Relaxed structures from a DFT study of C at the coincidence interface of Cu(111) with Ti-terminated TiN(111)

They can include metastable forms and reference structures, such as a clean host or a free molecule. Learned potentials proposed many of the starting structures, and made any amorphous part.

A slab (CCu84N27Ti36, net moment 5.6 μB), relaxed in r2SCAN with the first 30 atoms held:
148
Lattice="7.5849 4.3791 0 -7.5849 4.3791 0 0 0 34.93" pbc="T T F"
N -1.696 2.94 12.618
N 3.361 2.94 12.618
N 0.833 7.319 12.618
N 0.833 1.48 12.66
N -4.224 4.399 12.66
N 0.833 4.399 12.66
N 5.889 4.399 12.66
N -1.696 5.859 12.66
N 3.361 5.859 12.66
Ti -2.523 1.507 13.802
Ti 2.534 1.507 13.802
Ti -0.041 2.94 13.802
Ti 5.015 2.94 13.802
Ti -2.523 4.372 13.802
Ti 2.534 4.372 13.802
Ti 0.006 5.886 13.802
Ti 2.487 7.319 13.802
Ti 0.006 8.751 13.802
Cu -1.696 2.94 16.009
Cu 3.361 2.94 16.009
Cu 0.833 7.319 16.009
Cu -0.502 0.866 16.082
Cu -4.089 2.943 16.082
Cu 0.968 2.943 16.082
Cu -5.553 5.011 16.082
Cu -0.496 5.011 16.082
Cu 4.561 5.011 16.082
Cu -3.03 5.244 16.082
Cu 2.026 5.245 16.082
Cu -1.56 7.322 16.082
Ti -0.01 0.02 6.502
Ti -2.538 1.48 6.502
Ti 2.518 1.48 6.502
Ti -5.067 2.939 6.502
Ti -0.01 2.94 6.502
Ti 5.046 2.939 6.502
Ti -2.538 4.399 6.502
Ti 2.518 4.399 6.502
Ti -0.01 5.859 6.502
N -0.853 1.48 7.656
N -3.381 2.939 7.656
N 1.676 2.939 7.655
N -5.909 4.399 7.655
N -0.853 4.399 7.655
N 4.204 4.399 7.655
N -3.381 5.859 7.655
N 1.675 5.859 7.655
N -0.853 7.319 7.655
Ti 0.833 1.48 8.877
Ti -1.696 2.939 8.881
Ti 3.361 2.939 8.881
Ti -4.224 4.399 8.877
Ti 0.833 4.399 8.877
Ti 5.889 4.399 8.877
Ti -1.695 5.859 8.877
Ti 3.361 5.859 8.877
Ti 0.833 7.319 8.881
N -0.01 0.02 10.15
N -2.538 1.48 10.15
N 2.519 1.48 10.149
N -5.067 2.94 10.15
N -0.011 2.94 10.15
N 5.046 2.94 10.15
N -2.538 4.399 10.15
N 2.518 4.399 10.15
N -0.01 5.859 10.15
Ti -0.85 1.476 11.425
Ti -3.386 2.939 11.424
Ti 1.671 2.939 11.424
Ti -5.907 4.404 11.424
Ti -0.85 4.404 11.425
Ti 4.206 4.404 11.424
Ti -3.379 5.855 11.424
Ti 1.678 5.855 11.424
Ti -0.858 7.319 11.424
Cu -2.935 2.188 18.152
Cu -0.421 2.241 18.154
Cu 2.121 2.189 18.154
Cu -6.778 4.39 18.153
Cu -4.222 4.399 18.157
Cu -1.724 4.393 18.158
Cu 0.833 4.4 18.157
Cu 3.335 4.392 18.153
Cu 5.893 4.402 18.161
Cu -2.948 6.62 18.153
Cu -0.407 6.568 18.152
Cu 2.108 6.617 18.159
Cu -1.687 1.484 20.223
Cu 0.836 1.479 20.209
Cu -5.487 3.671 20.223
Cu -2.963 3.663 20.224
Cu -0.433 3.675 20.223
Cu 2.096 3.667 20.217
Cu 4.629 3.676 20.223
Cu -4.214 5.859 20.216
Cu -1.692 5.861 20.216
Cu 0.839 5.859 20.223
Cu 3.367 5.856 20.216
Cu -0.429 8.043 20.224
Cu -0.425 0.752 22.285
Cu -4.22 2.935 22.29
Cu -1.693 2.945 22.29
Cu 0.835 2.942 22.275
Cu 3.369 2.942 22.275
Cu -5.482 5.129 22.274
Cu -2.953 5.13 22.284
Cu -0.43 5.133 22.289
Cu 2.103 5.13 22.285
Cu 4.635 5.133 22.29
Cu -1.687 7.322 22.29
Cu 0.84 7.317 22.29
Cu 2.102 2.211 24.316
Cu -6.747 4.397 24.35
Cu -4.221 4.398 24.348
Cu 0.835 4.4 24.348
Cu 3.369 4.4 24.349
Cu -2.953 6.591 24.349
Cu -2.955 2.211 24.354
Cu -0.429 2.212 24.35
Cu -1.695 4.402 24.362
Cu 5.898 4.403 24.359
Cu -0.426 6.589 24.354
Cu 2.102 6.584 24.362
Cu -1.682 1.495 26.415
Cu 0.826 1.474 26.401
Cu -5.48 3.64 26.424
Cu -2.967 3.67 26.414
Cu -0.451 3.687 26.424
Cu 2.101 3.689 26.405
Cu 4.658 3.685 26.421
Cu -4.203 5.85 26.405
Cu 0.831 5.849 26.415
Cu 3.376 5.847 26.414
Cu -1.696 5.874 26.414
Cu -0.41 8.05 26.415
C 2.101 2.21 27.735
Cu -0.434 0.746 28.481
Cu -4.207 2.889 28.481
Cu -1.731 2.963 28.48
Cu -2.935 5.123 28.485
Cu -0.464 5.165 28.481
Cu 2.106 5.15 28.485
Cu 4.676 5.161 28.478
Cu -1.641 7.343 28.478
Cu 0.837 7.273 28.48
Cu 0.681 3.042 28.623
Cu 3.529 3.034 28.622
Cu -5.473 4.943 28.622
